Relaxed crystal structures

La2AgIn3 (P3m1), relaxed in r2SCAN:
{"group": "P3m1", "cell": {"a": 4.916, "c": 7.986}, "sites": [["La", "1a", 0, 0, 0], ["La", "1a", 0, 0, 0.4682], ["Ag", "1b", "1/3", "2/3", 0.1964], ["In", "1b", "1/3", "2/3", 0.786], ["In", "1c", "2/3", "1/3", 0.2568], ["In", "1c", "2/3", "1/3", 0.6805]]}

BeIn2Te4 (I-4), relaxed in r2SCAN:
{"group": "I-4", "cell": {"a": 6.066, "c": 12.324}, "sites": [["Be", "2a", 0, 0, 0], ["In", "2b", 0, 0, 0.5], ["In", "2c", 0, 0.5, 0.25], ["Te", "8g", 0.2487, 0.2016, 0.1252]]}
